Relaxed structures: Zr3TaCr8

In Zr3TaCr8, one Zr atom in 9 (next to 12 Cr, 3 Ta and 1 Zr) was replaced by Y or Mo. All runs used one cell of 36 atoms, in which the atoms and the lattice relaxed.

Zr3TaCr8 (Cm), relaxed in r2SCAN:
{"group": "Cm", "cell": {"a": 8.634, "b": 4.986, "c": 8.641, "beta": 109.45}, "sites": [["Cr", "2a", 0.1869, 0, 0.5608], ["Cr", "2a", 0.187, 0.5, 0.061], ["Cr", "2a", 0.4357, 0.5, 0.3069], ["Cr", "2a", 0.4375, 0, 0.8144], ["Cr", "4b", 0.1856, 0.2498, 0.3069], ["Cr", "4b", 0.1884, 0.2491, 0.8144], ["Ta", "2a", 0.3744, 0, 0.1234], ["Zr", "2a", 0.3742, 0.5, 0.6227], ["Zr", "2a", 0.4987, 0, 0.4961], ["Zr", "2a", 0.5, 0.5, 0.9998]]}

Zr3TaCr8 (Cm), relaxed in PBEsol:
{"group": "Cm", "cell": {"a": 8.571, "b": 4.949, "c": 8.578, "beta": 109.45}, "sites": [["Cr", "2a", 0.1869, 0, 0.5608], ["Cr", "2a", 0.187, 0.5, 0.061], ["Cr", "2a", 0.4358, 0.5, 0.3071], ["Cr", "2a", 0.4375, 0, 0.8141], ["Cr", "4b", 0.1857, 0.2498, 0.3071], ["Cr", "4b", 0.1883, 0.2492, 0.8141], ["Ta", "2a", 0.3745, 0, 0.1234], ["Zr", "2a", 0.3742, 0.5, 0.6227], ["Zr", "2a", 0.4987, 0, 0.4961], ["Zr", "2a", 0.5, 0.5, 0.9998]]}

Zr3TaCr8 (Cm), relaxed in r2SCAN+rVV10:
{"group": "Cm", "cell": {"a": 8.613, "b": 4.973, "c": 8.62, "beta": 109.44}, "sites": [["Cr", "2a", 0.1869, 0, 0.5608], ["Cr", "2a", 0.187, 0.5, 0.061], ["Cr", "2a", 0.4358, 0.5, 0.3069], ["Cr", "2a", 0.4375, 0, 0.8143], ["Cr", "4b", 0.1856, 0.2498, 0.3069], ["Cr", "4b", 0.1884, 0.2491, 0.8143], ["Ta", "2a", 0.3744, 0, 0.1234], ["Zr", "2a", 0.3742, 0.5, 0.6227], ["Zr", "2a", 0.4987, 0, 0.4961], ["Zr", "2a", 0.4999, 0.5, 0.9998]]}

Y substituting for Zr (next to 12 Cr, 3 Ta and 1 Zr) in Zr3TaCr8 (Cm), 1 in 9, relaxed in r2SCAN:
36
Lattice="7.4979 -4.3289 0.0005 7.4986 4.3302 0.0003 -2.4989 1.4427 8.1642" pbc="T T T"
Zr 4.999 0 0.001
Zr 9.998 0 0.001
Cr 4.979 -2.875 0.5
Cr 7.499 1.422 0.499
Cr 2.519 1.454 0.499
Ta 2.513 -1.451 1.016
Ta 7.498 -1.428 1.016
Ta 4.986 2.88 1.016
Cr 6.243 -3.604 2.527
Cr 4.995 -1.439 2.511
Cr 10.002 -1.439 2.509
Cr 1.255 0.725 2.525
Cr 3.754 0.723 2.508
Cr 6.248 0.717 2.508
Cr 8.75 0.717 2.509
Cr 11.243 0.724 2.511
Cr 7.498 2.881 2.525
Zr 2.5 -1.443 4.05
Zr 7.499 -1.441 4.05
Zr 4.999 2.886 4.05
Cr 0.001 0 4.587
Cr 4.999 0.001 4.573
Cr 9.997 0 4.574
Zr 4.997 -2.885 5.076
Zr 2.502 1.445 5.079
Zr 7.499 1.441 5.079
Cr 1.238 -0.715 6.642
Cr 3.736 -0.699 6.639
Cr 6.262 -0.7 6.639
Cr 8.762 -0.714 6.641
Cr 0.026 1.446 6.64
Cr 5 1.428 6.641
Cr 9.972 1.444 6.639
Cr 3.738 3.586 6.639
Cr 6.26 3.584 6.64
Y 4.998 -2.886 8.153

Y substituting for Zr (next to 12 Cr, 3 Ta and 1 Zr) in Zr3TaCr8 (Cm), 1 in 9, relaxed in PBEsol:
36
Lattice="7.443 -4.2972 -0.0009 7.4428 4.2968 -0.0005 -2.4818 1.4328 8.1035" pbc="T T T"
Zr 4.962 0 0
Zr 9.924 -0.001 0
Cr 4.944 -2.854 0.496
Cr 2.499 1.443 0.495
Cr 7.443 1.411 0.495
Ta 2.495 -1.44 1.009
Ta 7.443 -1.417 1.007
Ta 4.948 2.857 1.008
Cr 6.197 -3.578 2.508
Cr 4.959 -1.429 2.492
Cr 9.927 -1.429 2.49
Cr 1.246 0.72 2.507
Cr 3.726 0.717 2.491
Cr 6.201 0.712 2.49
Cr 8.685 0.712 2.49
Cr 11.159 0.717 2.492
Cr 7.442 2.858 2.506
Zr 2.481 -1.432 4.019
Zr 7.443 -1.431 4.019
Zr 4.961 2.864 4.019
Cr 4.962 0.001 4.539
Cr 9.923 0 4.538
Cr 0 0 4.552
Zr 4.96 -2.863 5.037
Zr 2.482 1.434 5.041
Zr 7.442 1.43 5.041
Cr 1.228 -0.709 6.59
Cr 3.708 -0.694 6.587
Cr 6.214 -0.695 6.587
Cr 8.696 -0.709 6.589
Cr 0.024 1.435 6.589
Cr 4.962 1.417 6.589
Cr 9.898 1.433 6.587
Cr 3.709 3.56 6.587
Cr 6.212 3.559 6.588
Y 4.961 -2.864 8.092

Y substituting for Zr (next to 12 Cr, 3 Ta and 1 Zr) in Zr3TaCr8 (Cm), 1 in 9, relaxed in r2SCAN+rVV10:
36
Lattice="7.4791 -4.318 0.0004 7.4797 4.3192 0.0002 -2.4927 1.4392 8.1434" pbc="T T T"
Zr 4.987 0 0.001
Zr 9.973 0 0.001
Cr 4.967 -2.868 0.499
Cr 7.48 1.419 0.498
Cr 2.512 1.45 0.497
Ta 2.506 -1.447 1.013
Ta 7.479 -1.425 1.013
Ta 4.974 2.873 1.013
Cr 6.227 -3.595 2.521
Cr 4.983 -1.435 2.504
Cr 9.976 -1.435 2.502
Cr 1.252 0.723 2.518
Cr 3.745 0.721 2.502
Cr 6.232 0.715 2.502
Cr 8.728 0.716 2.502
Cr 11.214 0.722 2.505
Cr 7.479 2.873 2.518
Zr 2.493 -1.439 4.04
Zr 7.48 -1.438 4.04
Zr 4.986 2.878 4.04
Cr 0.001 0 4.576
Cr 4.987 0.001 4.562
Cr 9.972 0 4.562
Zr 4.984 -2.878 5.063
Zr 2.496 1.441 5.066
Zr 7.48 1.437 5.066
Cr 1.235 -0.713 6.625
Cr 3.727 -0.698 6.622
Cr 6.246 -0.698 6.622
Cr 8.74 -0.712 6.624
Cr 0.026 1.442 6.623
Cr 4.987 1.424 6.624
Cr 9.947 1.441 6.622
Cr 3.728 3.577 6.622
Cr 6.244 3.576 6.623
Y 4.986 -2.879 8.132

Mo substituting for Zr (next to 12 Cr, 3 Ta and 1 Zr) in Zr3TaCr8 (Cm), 1 in 9, relaxed in r2SCAN:
36
Lattice="7.4464 -4.2992 0.0013 7.4465 4.2993 0.0006 -2.4811 1.4325 8.1176" pbc="T T T"
Mo 0 0 0.007
Cr 4.985 -2.878 0.492
Cr 2.462 1.423 0.493
Cr 7.446 1.456 0.494
Ta 7.447 -1.454 0.992
Ta 2.463 -1.422 0.989
Ta 4.983 2.877 0.991
Cr 6.218 -3.59 2.467
Cr 4.966 -1.441 2.486
Cr 9.927 -1.438 2.488
Cr 1.229 0.709 2.467
Cr 3.717 0.718 2.486
Cr 6.209 0.721 2.487
Cr 8.683 0.721 2.487
Cr 11.177 0.719 2.486
Cr 7.447 2.881 2.468
Zr 2.481 -1.433 4.027
Zr 7.447 -1.435 4.029
Zr 4.966 2.867 4.028
Cr -0.002 0.001 4.539
Cr 4.965 -0.004 4.563
Cr 9.932 0.001 4.564
Zr 4.968 -2.868 5.07
Zr 2.48 1.431 5.063
Zr 7.447 1.436 5.063
Cr 1.244 -0.718 6.621
Cr 3.743 -0.742 6.624
Cr 6.188 -0.74 6.625
Cr 8.683 -0.719 6.623
Cr -0.029 1.425 6.624
Cr 4.965 1.439 6.622
Cr 9.961 1.428 6.625
Cr 3.735 3.61 6.625
Cr 6.198 3.613 6.625
Zr 2.483 1.432 8.115
Zr 7.448 1.433 8.116

Mo substituting for Zr (next to 12 Cr, 3 Ta and 1 Zr) in Zr3TaCr8 (Cm), 1 in 9, relaxed in PBEsol:
36
Lattice="7.3932 -4.2685 0.0022 7.394 4.2698 0.0011 -2.4626 1.4218 8.0603" pbc="T T T"
Mo 0 0 0.007
Cr 4.949 -2.857 0.489
Cr 2.445 1.413 0.489
Cr 7.393 1.446 0.49
Ta 2.445 -1.411 0.982
Ta 7.393 -1.445 0.986
Ta 4.949 2.858 0.985
Cr 6.174 -3.564 2.452
Cr 4.93 -1.43 2.471
Cr 9.857 -1.427 2.473
Cr 1.221 0.704 2.452
Cr 3.692 0.713 2.471
Cr 6.165 0.715 2.472
Cr 8.622 0.715 2.472
Cr 11.097 0.715 2.472
Cr 7.395 2.86 2.453
Zr 2.464 -1.423 4
Zr 7.394 -1.425 4.001
Zr 4.932 2.847 4
Cr -0.002 0.001 4.508
Cr 4.93 -0.003 4.531
Cr 9.862 0.002 4.532
Zr 4.933 -2.848 5.038
Zr 2.463 1.421 5.027
Zr 7.394 1.426 5.028
Cr 1.236 -0.714 6.572
Cr 3.717 -0.735 6.576
Cr 6.145 -0.734 6.577
Cr 8.622 -0.714 6.574
Cr -0.027 1.415 6.576
Cr 4.93 1.429 6.573
Cr 9.889 1.419 6.577
Cr 3.709 3.584 6.576
Cr 6.155 3.586 6.577
Zr 2.466 1.422 8.059
Zr 7.396 1.423 8.06

Mo substituting for Zr (next to 12 Cr, 3 Ta and 1 Zr) in Zr3TaCr8 (Cm), 1 in 9, relaxed in r2SCAN+rVV10:
36
Lattice="7.428 -4.2886 0.0014 7.4281 4.2887 0.0007 -2.4749 1.4289 8.0979" pbc="T T T"
Mo 0 0 0.007
Cr 4.973 -2.871 0.49
Cr 2.456 1.419 0.492
Cr 7.427 1.452 0.492
Ta 7.428 -1.45 0.99
Ta 2.458 -1.419 0.987
Ta 4.97 2.869 0.989
Cr 6.203 -3.581 2.461
Cr 4.954 -1.437 2.48
Cr 9.902 -1.435 2.482
Cr 1.226 0.707 2.461
Cr 3.708 0.716 2.481
Cr 6.194 0.719 2.481
Cr 8.662 0.719 2.481
Cr 11.15 0.717 2.481
Cr 7.429 2.873 2.462
Zr 2.475 -1.429 4.018
Zr 7.429 -1.431 4.02
Zr 4.954 2.859 4.019
Cr -0.002 0.001 4.528
Cr 4.953 -0.004 4.552
Cr 9.908 0.001 4.553
Zr 4.956 -2.861 5.057
Zr 2.473 1.428 5.05
Zr 7.428 1.433 5.051
Cr 1.241 -0.716 6.605
Cr 3.734 -0.74 6.608
Cr 6.173 -0.739 6.609
Cr 8.661 -0.718 6.606
Cr -0.029 1.421 6.608
Cr 4.952 1.435 6.606
Cr 9.936 1.425 6.608
Cr 3.726 3.601 6.608
Cr 6.183 3.603 6.609
Zr 2.477 1.428 8.095
Zr 7.43 1.429 8.096
